Relaxed surfaces of MgSiN2 (Pna21)

Miller indices refer to the conventional cell with roughly a = 5.2 Å, b = 6.4 Å, c = 5.0 Å. A slab's termination, or an adsorbate's site, needn't be the most stable one. Unless it was free, the lattice is the bulk crystal's, which may come from another functional.

A (100) slab with Cl added as an adsorbate (1 Cl, 16 Mg, 32 N and 16 Si atoms, net moment 1 μB), relaxed in r2SCAN with the first 32 atoms held:
65
Lattice="4.9853 6.4532 0 -4.9853 6.4532 0 0 0 23.3812" pbc="T T F"
N -0.476 5.486 5.956
Mg -2.485 5.613 5.999
Mg 2.5 5.613 5.999
N -0.476 11.939 5.956
N -0.773 2.596 6.335
N -0.773 9.049 6.335
Si -2.392 8.919 6.535
Si 2.593 8.919 6.535
N 1.706 3.856 6.747
N 1.706 10.309 6.747
Si -0.054 4.117 6.813
Si -0.054 10.57 6.813
Mg -0.069 0.748 6.851
Mg -0.069 7.202 6.851
N -2.967 7.417 7.058
N 2.018 7.417 7.058
N -0.431 4.216 8.58
N -0.431 10.669 8.58
Mg -2.548 4.071 8.753
Mg 2.437 4.071 8.753
Si -2.485 7.231 8.79
Si 2.5 7.231 8.79
N -0.767 7.053 8.876
N 4.219 7.053 8.876
N -3.264 5.842 9.42
N 1.721 5.842 9.42
Mg -0.062 2.424 9.516
Si -0.009 5.63 9.501
Mg -0.062 8.877 9.516
Si -0.009 12.083 9.501
N -2.94 8.674 9.671
N 2.045 8.674 9.671
N -0.448 5.453 11.212
N -0.451 11.899 11.197
Mg -2.557 5.651 11.346
Mg 2.432 5.653 11.361
Si -2.495 8.876 11.377
Si 2.491 8.851 11.38
N -0.773 9.069 11.437
N -0.758 2.595 11.498
N 1.727 3.829 12.044
N 1.731 10.283 11.969
Si 0.001 4.013 12.109
Si 0.005 10.46 12.086
Mg -0.055 0.785 12.206
Mg -0.07 7.32 12.15
N 2.038 7.441 12.308
N -2.917 7.457 12.317
N -0.523 4.268 13.806
N -0.424 10.577 13.783
Mg -2.584 4.037 13.95
Si -2.592 7.265 14.045
Si 2.485 7.29 14.046
Mg 2.457 4.03 14.063
N 4.193 6.945 14.127
N -0.82 7.188 14.256
Si 0.044 5.746 14.386
N -3.274 5.814 14.584
N 1.662 5.851 14.575
Si 0.052 12.018 14.622
N 1.718 2.25 14.764
Mg -0.439 2.377 14.883
N 2.263 8.737 14.897
Mg 0.225 8.928 14.973
Cl -0.468 11.229 16.594

A (100) slab with OH added as an adsorbate (1 H, 16 Mg, 32 N, 1 O and 16 Si atoms, net moment 1 μB), relaxed in r2SCAN with the first 32 atoms held:
66
Lattice="4.9853 6.4532 0 -4.9853 6.4532 0 0 0 23.3812" pbc="T T F"
N -0.476 5.486 5.956
Mg -2.485 5.613 5.999
Mg 2.5 5.613 5.999
N -0.476 11.939 5.956
N -0.773 2.596 6.335
N -0.773 9.049 6.335
Si -2.392 8.919 6.535
Si 2.593 8.919 6.535
N 1.706 3.856 6.747
N 1.706 10.309 6.747
Si -0.054 4.117 6.813
Si -0.054 10.57 6.813
Mg -0.069 0.748 6.851
Mg -0.069 7.202 6.851
N -2.967 7.417 7.058
N 2.018 7.417 7.058
N -0.431 4.216 8.58
N -0.431 10.669 8.58
Mg -2.548 4.071 8.753
Mg 2.437 4.071 8.753
Si -2.485 7.231 8.79
Si 2.5 7.231 8.79
N -0.767 7.053 8.876
N 4.219 7.053 8.876
N -3.264 5.842 9.42
N 1.721 5.842 9.42
Mg -0.062 2.424 9.516
Si -0.009 5.63 9.501
Mg -0.062 8.877 9.516
Si -0.009 12.083 9.501
N -2.94 8.674 9.671
N 2.045 8.674 9.671
N -0.451 5.445 11.195
N -0.45 11.905 11.209
Mg 2.426 5.65 11.345
N -0.773 2.615 11.436
Mg -2.55 5.654 11.36
Si -2.494 8.851 11.383
Si 2.49 8.875 11.377
N -0.758 9.045 11.502
N 1.73 3.83 11.972
N 1.727 10.283 12.042
Mg -0.069 0.864 12.142
Si 0.003 4.007 12.089
Si 0.001 10.466 12.105
Mg -0.058 7.228 12.216
N -2.947 7.439 12.315
N 2.066 7.456 12.318
N -0.426 4.129 13.776
N -0.52 10.726 13.802
Mg 2.401 4.051 13.955
Si 2.393 7.263 14.045
Mg -2.523 4.037 14.055
N -0.785 6.943 14.137
Si -2.489 7.289 14.057
N 4.169 7.189 14.247
Si 0.048 12.203 14.383
N 1.716 5.824 14.611
N -3.32 5.853 14.592
Si 0.046 5.55 14.673
N 1.73 8.709 14.765
Mg -0.426 8.836 14.849
Mg 0.226 2.482 14.916
N -2.722 8.744 14.9
O -0.379 4.883 16.174
H -0.03 5.331 16.948

A (100) slab (16 Mg, 32 N and 16 Si atoms), relaxed in r2SCAN with the first 32 atoms held:
64
Lattice="4.9853 6.4532 0 -4.9853 6.4532 0 0 0 23.3812" pbc="T T F"
N -0.476 5.486 5.956
Mg -2.485 5.613 5.999
Mg 2.5 5.613 5.999
N -0.476 11.939 5.956
N -0.773 2.596 6.335
N -0.773 9.049 6.335
Si -2.392 8.919 6.535
Si 2.593 8.919 6.535
N 1.706 3.856 6.747
N 1.706 10.309 6.747
Si -0.054 4.117 6.813
Si -0.054 10.57 6.813
Mg -0.069 0.748 6.851
Mg -0.069 7.202 6.851
N -2.967 7.417 7.058
N 2.018 7.417 7.058
N -0.431 4.216 8.58
N -0.431 10.669 8.58
Mg -2.548 4.071 8.753
Mg 2.437 4.071 8.753
Si -2.485 7.231 8.79
Si 2.5 7.231 8.79
N -0.767 7.053 8.876
N 4.219 7.053 8.876
N -3.264 5.842 9.42
N 1.721 5.842 9.42
Mg -0.062 2.424 9.516
Si -0.009 5.63 9.501
Mg -0.062 8.877 9.516
Si -0.009 12.083 9.501
N -2.94 8.674 9.671
N 2.045 8.674 9.671
N -0.447 5.448 11.209
N -0.447 11.902 11.211
Mg -2.555 5.652 11.366
Mg 2.431 5.651 11.364
Si -2.501 8.859 11.379
Si 2.483 8.857 11.378
N -0.771 2.616 11.463
N -0.771 9.07 11.46
N 1.727 3.828 12.006
N 1.726 10.28 12.004
Mg -0.051 0.845 12.128
Si 0.008 4.007 12.091
Mg -0.058 7.298 12.125
Si 0.008 10.458 12.091
N -2.92 7.445 12.301
N 2.059 7.443 12.299
N -0.474 4.198 13.821
N -0.472 10.64 13.823
Mg -2.556 3.98 14.024
Mg 2.421 3.975 14.033
N -0.785 7.091 14.138
N 4.201 7.076 14.128
Si -2.548 7.349 14.071
Si 2.444 7.34 14.062
Si 0.101 5.699 14.347
Si 0.103 12.143 14.347
N -3.263 5.824 14.545
N 1.72 5.825 14.545
Mg -0.01 2.387 14.881
N -2.986 8.714 14.923
N 2.038 8.713 14.921
Mg 0.029 8.842 14.876
